Relaxed structures from a DFT study of these cases:
- bulk wurtzite AlN; stress-free
- bulk fcc Al; stress-free
- a shorted capacitor of wurtzite AlN (0001) between Al(111) electrodes; 8 cation planes thick, fcc Al strained to fit the film, abrupt single-domain model

They can include metastable forms, forms that only their symmetry keeps from distorting, and reference structures, such as a clean host or a free molecule. Many lattices were held, and may come from another functional. Learned potentials proposed many of the starting structures, and made any amorphous part.

A periodic stack of film and electrode (101 Al and 56 N atoms), relaxed in r2SCAN+rVV10 with its third lattice vector free:
157
Lattice="-1.5503 8.0558 0 -7.7517 2.6853 0 -1.0966 -1.1312 33.1249" pbc="T T T"
Al -4.672 2.732 0.037
Al -1.564 2.751 0.038
Al -3.134 5.432 0.037
N -7.775 2.742 1.858
N -4.681 2.734 1.918
N -1.562 2.74 1.92
N -6.226 5.43 1.877
N -3.126 5.439 1.919
N -7.77 8.114 1.876
N -4.675 8.109 1.875
Al -1.57 0.942 2.475
Al -6.235 3.638 2.475
Al -3.123 3.638 2.484
Al -7.767 6.328 2.486
Al -4.681 6.326 2.486
Al -1.566 6.33 2.475
Al -6.222 9 2.486
N -1.571 0.946 4.374
N -6.228 3.639 4.374
N -3.122 3.637 4.38
N -7.769 6.325 4.38
N -4.676 6.323 4.38
N -1.566 6.325 4.374
N -6.221 9.004 4.38
Al -7.773 2.742 4.971
Al -4.675 2.743 4.963
Al -1.57 2.74 4.963
Al -6.223 5.426 4.973
Al -3.12 5.429 4.963
Al -7.772 8.113 4.973
Al -4.672 8.112 4.973
N -7.772 2.741 6.865
N -4.672 2.741 6.86
N -1.57 2.74 6.86
N -6.221 5.425 6.866
N -3.12 5.428 6.86
N -7.772 8.112 6.867
N -4.671 8.112 6.866
Al -3.121 3.637 7.448
Al -1.57 0.952 7.454
Al -6.221 3.635 7.455
Al -7.772 6.32 7.454
Al -4.67 6.321 7.453
Al -1.571 6.321 7.454
Al -6.222 9.008 7.453
N -1.569 0.952 9.349
N -6.22 3.636 9.35
N -3.12 3.637 9.345
N -7.772 6.322 9.349
N -4.67 6.322 9.348
N -9.322 9.007 9.348
N -6.221 9.007 9.348
Al -7.771 2.741 9.938
Al -4.669 2.741 9.937
Al -1.571 2.742 9.937
Al -6.22 5.427 9.937
Al -3.12 5.426 9.937
Al -7.771 8.113 9.937
Al -4.67 8.112 9.937
N -7.771 2.741 11.833
N -4.669 2.743 11.833
N -1.571 2.743 11.833
N -6.219 5.428 11.832
N -3.12 5.427 11.833
N -7.771 8.114 11.833
N -4.671 8.112 11.833
Al -1.57 0.952 12.422
Al -6.221 3.637 12.42
Al -3.12 3.639 12.426
Al -7.771 6.322 12.419
Al -4.668 6.323 12.425
Al -9.322 9.007 12.425
Al -6.22 9.008 12.423
N -1.568 0.954 14.315
N -6.222 3.638 14.313
N -3.122 3.641 14.323
N -7.772 6.323 14.311
N -4.666 6.325 14.322
N -9.323 9.007 14.321
N -6.22 9.009 14.319
Al -7.77 2.743 14.905
Al -4.674 2.746 14.907
Al -1.57 2.743 14.904
Al -6.221 5.429 14.899
Al -3.119 5.429 14.916
Al -7.771 8.11 14.904
Al -4.667 8.118 14.909
N -7.771 2.74 16.799
N -4.683 2.749 16.805
N -1.574 2.748 16.796
N -6.218 5.433 16.79
N -3.12 5.431 16.832
N -7.767 8.106 16.798
N -4.663 8.124 16.807
Al -4.672 0.955 17.407
Al -1.555 0.967 17.433
Al -3.131 3.63 17.427
Al -6.238 3.651 17.43
Al -7.77 6.311 17.427
Al -4.679 6.337 17.422
Al -9.305 9.006 17.43
Al -7.815 4.588 19.926
Al -2.097 0.134 20.047
Al -7.295 1.877 20.027
Al -2.677 2.812 20.039
Al -5.25 3.72 20.037
Al -3.174 5.502 19.976
Al -5.733 6.414 20
Al -8.344 7.261 19.993
Al -4.713 1.02 20.087
Al -1.608 1.614 22.35
Al -4.689 5.221 22.343
Al -7.288 6.105 22.292
Al -4.186 2.527 22.391
Al -6.772 3.414 22.37
Al -2.135 4.325 22.361
Al -2.632 6.991 22.425
Al -5.209 7.889 22.366
Al -7.82 8.794 22.369
Al -6.224 4.923 24.638
Al -8.827 5.809 24.62
Al -6.761 7.626 24.654
Al -3.152 1.343 24.766
Al -5.714 2.25 24.797
Al -8.3 3.147 24.762
Al -3.649 4.013 24.774
Al -4.182 6.71 24.771
Al -9.335 8.487 24.788
Al -7.295 6.118 26.794
Al -2.167 0.189 27.071
Al -7.241 1.942 27.079
Al -2.274 2.869 27.105
Al -5.461 4.004 27.142
Al -3.186 5.449 27.076
Al -4.848 0.732 27.163
Al -7.741 4.217 28.707
Al -5.473 6.673 28.722
Al -8.73 7.407 28.708
Al -2.682 6.982 29.176
Al -5.663 4.868 30.599
Al -2.888 4.873 30.649
Al -9.196 5.255 30.603
Al -7.097 8.143 30.6
Al -2.821 0.185 30.654
Al -6.948 2.466 30.652
Al -4.225 2.513 30.728
N -2.677 -0.162 32.53
N -7.306 2.503 32.531
N -8.877 5.201 32.51
N -5.775 5.181 32.506
N -2.681 5.177 32.528
N -7.309 7.879 32.505
N -4.22 2.507 32.66
Al -1.121 -1.074 33.065
Al -7.331 4.301 33.097
Al -8.861 6.99 33.095
Al -5.769 6.97 33.094
